Relaxed point defects in WBeSi10C12 (P-42m)

Each is one defect in a periodic cell, named by the atoms that it adds and removes. Nearby atoms may have rearranged, and its site needn't be the most stable one. Unless it was free, the lattice is the bulk crystal's, which may come from another functional.

One interstitial C atom (Be5C61Si50W5, charge -1, atomic moments summing to 0.7 μB), loosely relaxed in r2SCAN:
121
Lattice="-4.3623 -8.7246 0 -8.7246 4.3623 0 -4.3623 0 -13.2117" pbc="T T T"
W -8.738 -4.385 -13.194
W -13.131 -4.35 -13.194
Be -6.543 -2.184 -13.201
W -8.713 0.002 -13.21
C -8.063 -7.096 -12.271
C -15.835 -3.694 -12.269
C -14.076 -5.623 -12.013
C -10 -5.343 -12.013
C -7.632 -3.251 -12.028
C -12.043 -3.2 -12.035
C -14.217 -1.082 -12.035
C -9.838 -1.107 -12.041
C -5.463 -1.132 -11.996
C -11.963 1.111 -12.032
C -7.561 1.071 -12.038
Si -6.557 -4.341 -10.954
Si -8.735 -2.174 -10.957
Si -13.12 -2.148 -10.952
Si -10.899 0.003 -10.957
Si -6.52 -0.02 -10.953
Si -13.071 2.175 -10.958
Si -8.906 -6.332 -10.901
Si -15.065 -4.531 -10.898
Si -10.996 -4.281 -10.935
Si -8.647 2.111 -10.935
C -9.822 -7.61 -9.852
C -5.451 -3.265 -9.854
C -12.002 -1.078 -9.856
C -7.634 -1.091 -9.853
C -11.97 3.262 -9.853
C -12.003 -5.445 -9.827
C -7.657 -5.411 -9.836
C -14.16 -3.271 -9.832
C -9.84 -3.24 -9.846
C -9.799 1.073 -9.844
Si -10.911 -6.529 -8.752
Si -6.562 -6.541 -8.785
Si -8.737 -4.325 -8.755
Si -10.914 -2.159 -8.762
Si -6.54 -2.173 -8.777
Si -13.091 0.009 -8.774
Si -8.72 -0.008 -8.762
Si -4.342 0.019 -8.791
Si -10.89 2.168 -8.762
Si -13.079 -4.355 -8.739
C -7.636 -7.624 -7.689
C -9.816 -5.436 -7.676
C -5.461 -5.448 -7.698
C -11.992 -3.259 -7.671
C -7.635 -3.25 -7.68
C -9.817 -1.082 -7.674
C -5.444 -1.074 -7.705
C -11.996 1.093 -7.685
C -7.635 1.095 -7.681
C -9.817 3.276 -7.675
Si -6.548 -8.714 -6.601
Si -8.723 -6.532 -6.601
Si -6.544 -4.352 -6.608
Si -10.904 -4.348 -6.589
Si -13.094 -2.169 -6.6
Si -8.723 -2.168 -6.594
Si -4.361 -2.167 -6.612
Si -10.906 0.009 -6.596
Si -6.536 0.009 -6.607
Si -8.724 2.188 -6.595
C -11.997 -5.445 -5.517
C -7.63 -5.442 -5.524
C -14.184 -3.261 -5.52
C -9.81 -3.26 -5.514
C -5.451 -3.257 -5.532
C -12.002 -1.078 -5.52
C -7.626 -1.08 -5.522
C -3.278 -1.078 -5.524
C -9.817 1.1 -5.519
C -5.453 1.1 -5.523
Si -6.546 -6.53 -4.431
Si -13.092 -4.352 -4.433
Si -8.718 -4.353 -4.433
Si -4.368 -4.346 -4.436
Si -10.909 -2.17 -4.434
Si -6.536 -2.171 -4.437
Si -8.718 0.011 -4.439
Si -4.366 0.011 -4.432
Si -10.91 2.195 -4.439
Si -6.541 2.191 -4.432
C -7.642 -7.62 -3.356
C -9.809 -5.443 -3.364
C -5.459 -5.431 -3.361
C -12 -3.259 -3.37
C -7.623 -3.258 -3.36
C -3.274 -3.25 -3.361
C -9.811 -1.074 -3.366
C -7.629 1.095 -3.359
C -9.827 3.274 -3.365
C -5.452 -1.087 -3.348
Si -8.729 -6.528 -2.252
Si -4.373 -6.534 -2.268
Si -10.913 -4.357 -2.271
Si -8.718 -2.167 -2.275
Si -10.902 0.022 -2.275
Si -6.542 0.006 -2.253
Si -2.181 0.016 -2.264
Si -8.722 2.192 -2.267
Si -6.548 -4.352 -2.248
Si -4.362 -2.178 -2.245
C -5.485 -7.59 -1.232
C -3.248 -5.453 -1.227
C -7.643 -5.436 -1.176
C -5.465 -3.255 -1.166
C -9.838 -3.229 -1.227
C -7.618 -1.104 -1.182
C -3.247 -1.108 -1.171
C -9.836 1.122 -1.182
C -5.461 1.106 -1.183
C -7.601 3.25 -1.232
Be -10.834 -2.081 -0.078
Be -6.55 -6.529 -0.002
Be -6.558 -2.175 0.001
W -8.722 0.017 -0.004
W -0.026 -0.02 -0.007
Be -6.532 2.178 -0.007

One interstitial Si atom (Be5C60Si51W5, charge +4), loosely relaxed in r2SCAN:
121
Lattice="-4.3623 -8.7246 0 -8.7246 4.3623 0 -4.3623 0 -13.2117" pbc="T T T"
C -14.193 -5.522 -12.063
C -9.871 -5.476 -12.061
C -11.946 -3.259 -12.06
C -7.624 -3.214 -12.063
C -5.46 -1.1 -12.051
C -11.996 1.088 -12.051
C -16.329 -3.248 -11.971
C -14.214 -1.126 -11.97
C -9.84 -1.109 -12.045
C -7.616 1.097 -12.045
Si -8.947 -6.58 -10.962
Si -15.286 -4.585 -10.963
Si -10.908 -4.368 -10.957
Si -6.532 -4.153 -10.963
Si -15.27 -2.187 -11.015
Si -12.871 -2.157 -10.961
Si -8.743 -2.164 -10.96
Si -10.875 0.016 -10.968
Si -6.58 -0.027 -10.967
Si -13.09 2.175 -10.975
Si -8.712 2.151 -10.96
C -12.009 -5.451 -9.875
C -7.599 -5.502 -9.911
C -9.808 -3.286 -9.875
C -14.218 -3.234 -9.911
C -7.642 -1.106 -9.862
C -9.813 1.093 -9.862
C -5.437 -3.24 -9.839
C -11.95 -1.069 -9.839
C -5.505 1.057 -9.84
C -12.019 3.228 -9.838
Si -10.939 -6.55 -8.752
Si -13.069 -4.39 -8.753
Si -8.747 -4.346 -8.752
Si -10.878 -2.185 -8.751
Si -13.072 0.007 -8.756
Si -8.727 -0.006 -8.766
Si -4.381 -0.017 -8.755
Si -10.903 2.151 -8.751
Si -6.55 -2.162 -8.75
Si -6.546 -6.548 -8.593
C -7.654 -7.655 -7.665
C -9.81 -5.467 -7.704
C -5.437 -5.442 -7.665
C -12.005 -3.269 -7.703
C -7.627 -3.289 -7.698
C -9.807 -1.097 -7.682
C -5.457 -1.092 -7.676
C -11.997 1.081 -7.676
C -7.646 1.085 -7.682
C -9.827 3.278 -7.699
Si -8.742 -6.546 -6.574
Si -10.908 -4.368 -6.599
Si -6.547 -4.354 -6.573
Si -13.074 -2.19 -6.575
Si -8.724 -2.187 -6.593
Si -4.364 -2.187 -6.587
Si -10.903 -0.01 -6.589
Si -6.55 -0.002 -6.589
Si -2.182 -0.019 -6.574
Si -8.728 2.175 -6.594
C -11.998 -5.457 -5.522
C -7.638 -5.457 -5.512
C -14.18 -3.276 -5.513
C -9.818 -3.279 -5.52
C -5.453 -3.274 -5.506
C -11.994 -1.097 -5.509
C -7.633 -1.101 -5.514
C -3.276 -1.099 -5.508
C -9.819 1.088 -5.516
C -5.46 1.086 -5.508
Si -6.549 -6.55 -4.427
Si -13.089 -4.37 -4.433
Si -8.73 -4.367 -4.428
Si -4.363 -4.368 -4.426
Si -10.905 -2.189 -4.435
Si -6.542 -2.183 -4.427
Si -8.725 -0.005 -4.437
Si -4.366 -0.005 -4.426
Si -10.908 2.173 -4.432
Si -6.549 2.177 -4.433
C -7.635 -7.635 -3.341
C -9.823 -5.462 -3.343
C -5.461 -5.461 -3.34
C -11.996 -3.274 -3.347
C -7.632 -3.273 -3.341
C -3.27 -3.273 -3.341
C -9.819 -1.1 -3.348
C -5.457 -1.099 -3.339
C -7.635 1.087 -3.347
C -9.82 3.264 -3.347
Si -8.734 -6.553 -2.26
Si -4.371 -6.555 -2.276
Si -10.914 -4.372 -2.276
Si -6.547 -4.367 -2.26
Si -8.722 -2.181 -2.275
Si -4.359 -2.182 -2.26
Si -10.902 -0.004 -2.278
Si -6.536 0.005 -2.267
Si -2.194 -0.015 -2.267
Si -8.728 2.175 -2.277
C -5.473 -7.635 -1.169
C -7.621 -5.478 -1.168
C -3.261 -5.472 -1.174
C -9.832 -3.264 -1.174
C -5.472 -3.258 -1.169
C -7.619 -1.101 -1.168
C -3.248 -1.121 -1.17
C -9.82 1.098 -1.171
C -5.482 1.11 -1.17
C -7.636 3.251 -1.171
Be -10.91 -2.188 -0.186
Be -6.573 -6.57 -0.008
W -8.72 -4.378 -0.013
W -4.373 -4.357 -0.014
Be -6.518 -2.166 -0.007
Be -2.176 -2.166 -0.029
W -8.726 -0.008 -0.024
W -4.365 -0.006 -0.014
Be -6.552 2.154 -0.03
W -8.731 4.356 -0.025

One interstitial Si atom (Be5C60Si51W5, charge +3, atomic moments summing to 0.8 μB), loosely relaxed in r2SCAN:
121
Lattice="-4.3623 -8.7246 0 -8.7246 4.3623 0 -4.3623 0 -13.2117" pbc="T T T"
C -14.192 -5.517 -12.059
C -9.868 -5.477 -12.059
C -11.948 -3.258 -12.059
C -7.625 -3.219 -12.059
C -16.326 -3.249 -11.963
C -14.214 -1.127 -11.96
C -9.841 -1.108 -12.042
C -5.468 -1.115 -12.026
C -11.988 1.101 -12.031
C -7.613 1.097 -12.043
Si -8.939 -6.582 -10.963
Si -15.29 -4.578 -10.964
Si -10.908 -4.368 -10.961
Si -6.529 -4.158 -10.961
Si -15.271 -2.188 -11.013
Si -12.878 -2.154 -10.964
Si -8.743 -2.163 -10.962
Si -10.876 0.021 -10.966
Si -6.579 -0.032 -10.965
Si -13.091 2.175 -10.963
Si -8.712 2.153 -10.962
C -7.6 -5.502 -9.896
C -12.008 -5.45 -9.874
C -9.808 -3.286 -9.874
C -14.217 -3.235 -9.896
C -7.647 -1.106 -9.855
C -9.808 1.094 -9.857
C -5.44 -3.245 -9.827
C -11.949 -1.071 -9.837
C -5.506 1.06 -9.836
C -12.016 3.233 -9.828
Si -10.938 -6.55 -8.751
Si -13.071 -4.388 -8.753
Si -8.745 -4.349 -8.755
Si -10.878 -2.187 -8.752
Si -13.073 0.003 -8.755
Si -8.728 -0.006 -8.764
Si -4.381 -0.015 -8.755
Si -6.553 -2.164 -8.749
Si -10.902 2.152 -8.75
Si -6.546 -6.55 -8.593
C -7.655 -7.655 -7.662
C -9.812 -5.465 -7.702
C -5.437 -5.444 -7.662
C -12.004 -3.27 -7.701
C -7.63 -3.289 -7.695
C -9.809 -1.098 -7.68
C -5.458 -1.092 -7.676
C -11.996 1.08 -7.675
C -7.645 1.085 -7.679
C -9.824 3.276 -7.695
Si -8.744 -6.547 -6.575
Si -10.908 -4.368 -6.598
Si -6.547 -4.354 -6.574
Si -13.074 -2.19 -6.574
Si -8.726 -2.187 -6.592
Si -4.365 -2.187 -6.59
Si -10.903 -0.01 -6.588
Si -6.551 -0.003 -6.588
Si -2.182 -0.02 -6.574
Si -8.728 2.175 -6.592
C -11.997 -5.456 -5.522
C -7.637 -5.458 -5.517
C -14.181 -3.275 -5.515
C -9.818 -3.279 -5.521
C -5.453 -3.273 -5.51
C -11.994 -1.097 -5.51
C -7.634 -1.102 -5.516
C -3.276 -1.1 -5.512
C -9.82 1.086 -5.517
C -5.461 1.085 -5.511
Si -6.549 -6.549 -4.428
Si -13.089 -4.368 -4.431
Si -8.729 -4.369 -4.43
Si -4.364 -4.366 -4.429
Si -10.905 -2.189 -4.432
Si -6.542 -2.183 -4.428
Si -8.725 -0.006 -4.436
Si -4.367 -0.005 -4.429
Si -10.908 2.173 -4.432
Si -6.548 2.177 -4.433
C -9.819 -1.102 -3.351
C -7.633 1.086 -3.356
C -9.822 3.265 -3.356
C -7.638 -7.636 -3.348
C -9.821 -5.46 -3.35
C -5.461 -5.457 -3.349
C -11.995 -3.272 -3.35
C -7.632 -3.277 -3.349
C -3.273 -3.274 -3.347
C -5.455 -1.098 -3.345
Si -8.735 -6.553 -2.262
Si -4.377 -6.554 -2.275
Si -10.917 -4.377 -2.274
Si -6.546 -4.367 -2.263
Si -8.716 -2.182 -2.274
Si -4.358 -2.181 -2.261
Si -10.898 0.003 -2.276
Si -6.54 0 -2.267
Si -2.189 -0.008 -2.268
Si -8.727 2.176 -2.281
C -5.475 -7.627 -1.191
C -7.623 -5.476 -1.172
C -3.258 -5.471 -1.177
C -9.832 -3.264 -1.176
C -5.47 -3.259 -1.173
C -7.616 -1.107 -1.187
C -3.248 -1.119 -1.172
C -9.82 1.103 -1.185
C -5.481 1.11 -1.172
C -7.633 3.25 -1.184
Be -10.911 -2.189 -0.183
Be -6.565 -6.576 -0.017
W -8.723 -4.375 -0.015
W -4.369 -4.361 -0.017
Be -6.525 -2.161 -0.015
Be -2.168 -2.17 -0.029
W -8.715 0.005 -0.016
W -4.365 -0.005 -0.016
W -0.02 -0.018 -0.014
Be -6.561 2.159 -0.03

One interstitial W atom (Be5C60Si50W6, charge +6), loosely relaxed in r2SCAN:
121
Lattice="-4.3623 -8.7246 0 -8.7246 4.3623 0 -4.3623 0 -13.2117" pbc="T T T"
C -14.168 -5.556 -12.085
C -9.898 -5.464 -12.084
C -11.911 -3.263 -12.084
C -7.639 -3.17 -12.085
C -16.392 -3.32 -12.035
C -9.839 -1.094 -12.045
C -5.459 -1.101 -12.025
C -14.137 -1.039 -12.035
C -11.986 1.102 -12.022
C -7.606 1.092 -12.045
Si -9.063 -6.619 -11.015
Si -15.302 -4.699 -11.006
Si -10.904 -4.364 -10.951
Si -6.503 -4.027 -11.008
W -15.264 -2.181 -10.996
Si -12.743 -2.104 -11.017
Si -8.754 -2.145 -10.954
Si -10.845 0.044 -10.959
Si -6.6 -0.045 -10.96
Si -8.691 2.142 -10.953
Si -13.085 2.182 -10.962
C -11.996 -5.452 -9.875
C -9.811 -3.275 -9.876
C -7.652 -1.107 -9.851
C -7.643 -5.45 -9.84
C -14.164 -3.279 -9.842
C -5.426 -3.223 -9.819
C -11.925 -1.042 -9.827
C -5.521 1.041 -9.828
C -9.794 1.104 -9.85
C -12.019 3.223 -9.818
Si -10.938 -6.552 -8.735
Si -13.029 -4.422 -8.71
Si -8.777 -4.306 -8.711
Si -10.869 -2.175 -8.735
Si -6.556 -2.148 -8.734
Si -13.063 0.017 -8.745
Si -8.722 -0.001 -8.75
Si -4.383 -0.019 -8.745
Si -10.89 2.146 -8.734
Si -6.544 -6.542 -8.478
C -9.814 -5.465 -7.693
C -11.993 -3.261 -7.692
C -7.623 -3.277 -7.684
C -9.803 -1.091 -7.673
C -5.453 -1.089 -7.67
C -11.992 1.085 -7.669
C -7.641 1.087 -7.673
C -9.824 3.274 -7.684
C -7.667 -7.663 -7.643
C -5.419 -5.424 -7.642
Si -8.75 -6.538 -6.556
Si -10.902 -4.364 -6.579
Si -6.547 -4.338 -6.555
Si -13.059 -2.187 -6.556
Si -8.722 -2.174 -6.579
Si -4.361 -2.183 -6.583
Si -10.899 -0.006 -6.582
Si -6.546 0.001 -6.583
Si -8.721 2.17 -6.581
Si -10.899 4.338 -6.557
C -11.996 -5.453 -5.52
C -7.636 -5.451 -5.513
C -14.177 -3.27 -5.514
C -9.81 -3.273 -5.516
C -5.446 -3.268 -5.504
C -11.988 -1.091 -5.503
C -7.626 -1.096 -5.512
C -3.274 -1.097 -5.508
C -9.815 1.089 -5.514
C -5.46 1.087 -5.506
Si -6.548 -6.544 -4.434
Si -13.086 -4.365 -4.439
Si -8.725 -4.361 -4.429
Si -4.359 -4.362 -4.429
Si -10.899 -2.183 -4.437
Si -6.534 -2.177 -4.432
Si -8.719 -0.003 -4.445
Si -4.363 -0.002 -4.432
Si -10.905 2.175 -4.44
Si -6.545 2.179 -4.438
C -7.637 -7.627 -3.353
C -9.819 -5.46 -3.353
C -11.993 -3.269 -3.357
C -9.811 -1.096 -3.355
C -7.628 1.086 -3.359
C -9.821 3.272 -3.361
C -5.463 -5.456 -3.349
C -7.62 -3.269 -3.348
C -3.266 -3.267 -3.349
C -5.447 -1.097 -3.347
Si -4.372 -6.553 -2.301
Si -8.736 -6.548 -2.275
Si -10.913 -4.37 -2.302
Si -6.541 -4.363 -2.273
Si -8.71 -2.173 -2.298
Si -4.349 -2.177 -2.274
Si -10.895 0.004 -2.304
Si -6.518 0.007 -2.29
Si -2.203 -0.007 -2.294
Si -8.725 2.179 -2.315
C -5.49 -7.622 -1.191
C -7.627 -5.467 -1.177
C -3.266 -5.457 -1.206
C -9.817 -3.269 -1.205
C -5.457 -3.261 -1.177
C -7.595 -1.106 -1.187
C -3.245 -1.11 -1.18
C -9.826 1.122 -1.193
C -5.476 1.112 -1.181
C -7.624 3.236 -1.195
Be -10.903 -2.18 -0.321
Be -2.189 -2.157 -0.059
W -0.06 -0.057 -0.086
W -8.659 0.06 -0.086
Be -6.532 2.156 -0.057
Be -6.592 -6.576 -0.022
W -8.714 -4.372 -0.027
W -4.369 -4.354 -0.027
Be -6.49 -2.151 -0.021
W -4.361 0 -0.022

One interstitial W atom (Be5C60Si50W6, charge +4), loosely relaxed in r2SCAN:
121
Lattice="-4.3623 -8.7246 0 -8.7246 4.3623 0 -4.3623 0 -13.2117" pbc="T T T"
Be -10.907 -6.542 -13.185
W -12.766 -4.374 -13.194
W -8.736 -4.345 -13.21
Be -15.275 -1.893 -13.209
W -8.713 -0.014 -13.209
C -9.833 -5.485 -12.035
C -14.132 -5.445 -11.989
C -16.418 -3.29 -11.995
C -7.627 -3.26 -12.035
C -11.868 -3.192 -11.983
C -5.578 -1.16 -11.973
C -14.189 -1.105 -12.03
C -9.819 -1.099 -12.034
C -11.988 1.103 -12.03
C -7.621 1.126 -12.033
Si -8.753 -6.521 -10.898
Si -10.858 -4.361 -10.907
Si -6.553 -4.356 -10.934
Si -13.067 -2.167 -10.937
Si -8.724 -2.181 -10.937
Si -10.897 -0.009 -10.934
Si -6.593 0.002 -10.905
Si -13.107 2.166 -10.936
Si -8.702 2.156 -10.895
Si -15.27 -4.364 -10.709
C -7.629 -5.456 -9.851
C -11.99 -5.444 -9.851
C -5.46 -3.279 -9.854
C -11.991 -1.087 -9.852
C -9.796 -3.266 -9.837
C -14.151 -3.244 -9.822
C -7.655 -1.098 -9.837
C -9.823 1.089 -9.85
C -5.464 1.084 -9.849
C -12.026 3.242 -9.821
Si -8.714 -4.356 -8.75
Si -10.898 -2.18 -8.758
Si -6.55 -2.183 -8.761
Si -13.085 0 -8.761
Si -8.735 -0.007 -8.751
Si -10.907 -6.542 -8.749
Si -6.544 -6.521 -8.738
Si -13.063 -4.364 -8.736
Si -4.388 0.001 -8.738
Si -10.904 2.158 -8.738
C -7.636 -7.635 -7.693
C -9.812 -5.452 -7.688
C -5.447 -5.445 -7.684
C -11.987 -3.267 -7.68
C -7.628 -3.272 -7.68
C -9.818 -1.091 -7.681
C -5.463 -1.098 -7.685
C -12.001 1.085 -7.682
C -7.64 1.089 -7.69
C -9.816 3.272 -7.691
Si -8.723 -6.544 -6.608
Si -10.898 -4.361 -6.604
Si -6.533 -4.356 -6.604
Si -13.083 -2.176 -6.607
Si -8.721 -2.179 -6.607
Si -4.365 -2.183 -6.606
Si -10.903 0.001 -6.606
Si -6.552 -0.006 -6.611
Si -2.186 -0.001 -6.609
Si -8.727 2.178 -6.607
C -11.996 -5.454 -5.526
C -7.623 -5.455 -5.535
C -14.183 -3.27 -5.536
C -9.811 -3.271 -5.52
C -5.448 -3.269 -5.52
C -11.994 -1.083 -5.531
C -7.635 -1.092 -5.521
C -3.273 -1.094 -5.529
C -9.815 1.092 -5.524
C -5.456 1.08 -5.54
Si -6.54 -6.543 -4.458
Si -13.108 -4.366 -4.478
Si -8.697 -4.36 -4.476
Si -4.349 -4.353 -4.458
Si -10.898 -2.156 -4.474
Si -6.535 -2.177 -4.454
Si -8.724 0 -4.455
Si -4.371 -0.007 -4.463
Si -10.91 2.18 -4.457
Si -6.546 2.156 -4.479
C -7.648 -7.637 -3.385
C -9.789 -5.482 -3.398
C -5.433 -5.452 -3.383
C -7.623 -3.278 -3.362
C -3.268 -3.264 -3.354
C -12.018 -3.245 -3.392
C -9.819 -1.089 -3.356
C -5.451 -1.094 -3.355
C -7.627 1.089 -3.36
C -9.821 3.278 -3.364
Si -10.902 -4.366 -2.506
Si -8.712 -6.561 -2.287
Si -4.369 -6.524 -2.282
Si -6.494 -4.357 -2.307
Si -8.693 -2.159 -2.31
Si -4.36 -2.179 -2.269
Si -10.903 0.014 -2.28
Si -6.541 -0.01 -2.281
Si -2.225 -0.004 -2.308
Si -8.751 2.156 -2.316
C -7.53 -5.511 -1.251
C -5.559 -7.567 -1.241
C -3.26 -5.461 -1.18
C -9.749 -3.294 -1.217
C -5.473 -3.243 -1.178
C -7.616 -1.116 -1.172
C -3.245 -1.116 -1.177
C -9.829 1.12 -1.173
C -5.46 1.101 -1.183
C -7.685 3.281 -1.22
W -10.905 -4.363 -0.003
Be -6.49 -2.15 -0.01
Be -2.231 -2.211 -0.012
W -8.725 0 -0.01
W -0.317 -0.008 0.001
Be -6.541 1.895 -0.002

One interstitial W atom (Be5C60Si50W6, charge +5, atomic moments summing to 0.7 μB), loosely relaxed in r2SCAN:
121
Lattice="-4.3623 -8.7246 0 -8.7246 4.3623 0 -4.3623 0 -13.2117" pbc="T T T"
C -14.164 -5.546 -12.072
C -9.89 -5.465 -12.078
C -16.371 -3.336 -12.077
C -11.911 -3.263 -12.084
C -7.644 -3.177 -12.075
C -14.152 -1.012 -12.087
C -9.842 -1.088 -12.044
C -5.47 -1.12 -12.02
C -11.97 1.127 -12.013
C -7.603 1.091 -12.044
Si -9.037 -6.666 -11.067
Si -12.742 -2.026 -11.103
Si -15.285 -4.686 -10.968
Si -6.54 -4.05 -10.963
W -15.243 -2.188 -11.003
Si -8.757 -2.144 -10.955
Si -6.594 -0.051 -10.96
Si -10.844 0.057 -10.958
Si -8.687 2.145 -10.953
Si -13.089 2.179 -10.957
Si -10.904 -4.363 -10.95
C -11.995 -5.45 -9.873
C -9.811 -3.276 -9.875
C -7.582 -5.394 -9.823
C -14.236 -3.347 -9.803
C -5.426 -3.226 -9.82
C -7.652 -1.108 -9.848
C -11.932 -1.041 -9.837
C -5.507 1.043 -9.836
C -9.79 1.109 -9.845
C -12.028 3.218 -9.816
Si -8.722 -0.001 -8.75
Si -10.929 -6.549 -8.745
Si -13.038 -4.415 -8.714
Si -8.767 -4.314 -8.718
Si -10.878 -2.178 -8.746
Si -6.555 -2.153 -8.733
Si -13.069 0.014 -8.748
Si -4.379 -0.017 -8.745
Si -10.893 2.149 -8.731
Si -6.548 -6.545 -8.491
C -9.813 -5.464 -7.693
C -11.994 -3.261 -7.69
C -7.626 -3.276 -7.678
C -9.808 -1.092 -7.678
C -5.455 -1.088 -7.67
C -11.993 1.081 -7.669
C -7.636 1.088 -7.677
C -9.821 3.271 -7.677
C -7.672 -7.658 -7.635
C -5.417 -5.433 -7.64
Si -8.752 -6.539 -6.555
Si -10.902 -4.363 -6.583
Si -6.546 -4.341 -6.558
Si -13.059 -2.187 -6.556
Si -8.725 -2.175 -6.581
Si -4.361 -2.184 -6.585
Si -10.899 -0.008 -6.582
Si -6.547 0.002 -6.583
Si -8.719 2.17 -6.582
Si -10.9 4.338 -6.558
C -11.995 -5.453 -5.519
C -7.636 -5.451 -5.513
C -14.178 -3.271 -5.513
C -9.812 -3.274 -5.515
C -5.447 -3.268 -5.505
C -11.986 -1.092 -5.5
C -7.629 -1.095 -5.513
C -3.275 -1.099 -5.508
C -9.814 1.087 -5.514
C -5.462 1.086 -5.504
Si -6.548 -6.544 -4.433
Si -13.086 -4.366 -4.437
Si -8.725 -4.362 -4.428
Si -4.36 -4.363 -4.428
Si -10.899 -2.184 -4.432
Si -6.536 -2.178 -4.432
Si -8.719 -0.003 -4.44
Si -4.364 -0.002 -4.433
Si -10.904 2.174 -4.438
Si -6.546 2.179 -4.435
C -7.639 -7.628 -3.354
C -9.818 -5.459 -3.354
C -11.994 -3.272 -3.354
C -3.268 -3.269 -3.351
C -9.812 -1.095 -3.352
C -7.628 1.089 -3.358
C -9.821 3.271 -3.361
C -5.463 -5.456 -3.35
C -7.622 -3.27 -3.35
C -5.446 -1.097 -3.35
Si -4.373 -6.553 -2.296
Si -8.736 -6.549 -2.274
Si -10.914 -4.375 -2.294
Si -6.542 -4.363 -2.271
Si -8.709 -2.174 -2.293
Si -4.348 -2.177 -2.273
Si -10.895 0.009 -2.295
Si -6.52 0.004 -2.289
Si -2.201 -0.006 -2.291
Si -8.727 2.178 -2.302
C -5.49 -7.62 -1.199
C -7.627 -5.468 -1.176
C -3.267 -5.458 -1.207
C -9.818 -3.27 -1.206
C -5.456 -3.26 -1.177
C -7.593 -1.109 -1.198
C -3.247 -1.109 -1.179
C -9.833 1.124 -1.196
C -5.477 1.112 -1.18
C -7.62 3.237 -1.195
Be -10.911 -2.188 -0.31
W -0.069 -0.06 -0.077
W -8.642 0.072 -0.077
Be -6.585 -6.578 -0.027
W -8.717 -4.37 -0.025
W -4.366 -4.355 -0.025
Be -2.185 -2.167 -0.046
Be -6.493 -2.148 -0.031
W -4.36 0.002 -0.022
Be -6.534 2.168 -0.045

One interstitial W atom (Be5C60Si50W6, charge +3, atomic moments summing to 0.9 μB), loosely relaxed in r2SCAN:
121
Lattice="-4.3623 -8.7246 0 -8.7246 4.3623 0 -4.3623 0 -13.2117" pbc="T T T"
Be -10.907 -6.542 -13.194
W -12.749 -4.371 -13.199
W -8.739 -4.344 -13.21
Be -15.275 -1.894 -13.21
C -9.839 -5.475 -12.035
C -14.124 -5.445 -11.995
C -16.424 -3.286 -12.001
C -7.629 -3.26 -12.033
C -11.871 -3.175 -11.97
C -5.574 -1.178 -11.963
C -14.193 -1.099 -12.027
C -9.816 -1.098 -12.033
C -11.983 1.099 -12.027
C -7.613 1.117 -12.033
Si -8.755 -6.522 -10.909
Si -6.551 -4.352 -10.934
Si -10.865 -4.35 -10.909
Si -13.068 -2.165 -10.937
Si -8.724 -2.18 -10.936
Si -10.897 -0.011 -10.934
Si -6.585 -0.009 -10.908
Si -13.106 2.164 -10.935
Si -8.698 2.16 -10.907
Si -15.269 -4.363 -10.72
C -7.632 -5.454 -9.852
C -11.987 -5.444 -9.85
C -9.818 1.09 -9.853
C -5.464 1.085 -9.85
C -9.795 -3.264 -9.834
C -5.456 -3.28 -9.846
C -14.155 -3.243 -9.82
C -11.992 -1.084 -9.846
C -7.653 -1.097 -9.835
C -12.02 3.243 -9.82
Si -10.907 -6.542 -8.752
Si -8.716 -4.355 -8.751
Si -10.899 -2.178 -8.759
Si -6.548 -2.185 -8.762
Si -13.085 0 -8.759
Si -8.733 -0.008 -8.754
Si -6.547 -6.52 -8.74
Si -13.065 -4.364 -8.74
Si -4.386 0.002 -8.742
Si -10.902 2.159 -8.742
C -7.637 -7.634 -7.691
C -9.812 -5.451 -7.687
C -5.447 -5.447 -7.68
C -11.988 -3.268 -7.68
C -7.627 -3.272 -7.68
C -9.818 -1.09 -7.681
C -5.461 -1.096 -7.686
C -11.998 1.086 -7.682
C -7.639 1.089 -7.69
C -9.815 3.272 -7.69
Si -8.726 -6.544 -6.606
Si -10.9 -4.361 -6.604
Si -6.535 -4.357 -6.602
Si -13.083 -2.178 -6.605
Si -8.721 -2.179 -6.607
Si -4.364 -2.182 -6.608
Si -10.903 0.001 -6.606
Si -6.552 -0.007 -6.611
Si -2.186 -0.001 -6.609
Si -8.726 2.177 -6.607
C -11.997 -5.454 -5.527
C -7.625 -5.455 -5.532
C -14.182 -3.27 -5.533
C -9.81 -3.271 -5.522
C -5.447 -3.268 -5.524
C -11.991 -1.082 -5.532
C -7.635 -1.092 -5.521
C -3.274 -1.093 -5.53
C -9.815 1.091 -5.522
C -5.458 1.08 -5.539
Si -6.541 -6.544 -4.454
Si -13.106 -4.366 -4.473
Si -8.701 -4.36 -4.472
Si -4.349 -4.354 -4.458
Si -10.897 -2.159 -4.472
Si -6.536 -2.179 -4.453
Si -8.725 -0.001 -4.452
Si -4.373 -0.009 -4.463
Si -10.91 2.181 -4.455
Si -6.549 2.156 -4.475
C -9.796 -5.482 -3.399
C -5.429 -5.448 -3.389
C -7.623 -3.278 -3.364
C -3.267 -3.264 -3.355
C -12.013 -3.245 -3.394
C -9.818 -1.091 -3.356
C -5.453 -1.096 -3.356
C -7.629 1.089 -3.358
C -3.292 1.085 -3.39
C -9.822 3.278 -3.365
Si -10.904 -4.365 -2.493
Si -8.714 -6.561 -2.286
Si -4.371 -6.526 -2.282
Si -6.498 -4.365 -2.308
Si -8.695 -2.165 -2.302
Si -4.36 -2.18 -2.267
Si -10.903 0.012 -2.277
Si -6.542 -0.011 -2.278
Si -2.221 0.004 -2.307
Si -8.75 2.162 -2.306
C -5.561 -7.554 -1.257
C -7.529 -5.523 -1.266
C -3.26 -5.456 -1.182
C -9.747 -3.294 -1.211
C -5.479 -3.244 -1.179
C -7.617 -1.114 -1.175
C -3.239 -1.117 -1.178
C -9.828 1.115 -1.175
C -5.462 1.095 -1.184
C -7.692 3.284 -1.215
W -10.907 -4.363 0
Be -2.222 -2.214 -0.009
Be -6.497 -2.148 -0.006
W -8.724 -0.001 -0.009
W -4.345 -0.016 0.001
W -0.335 -0.006 -0.002
Be -6.537 1.894 0
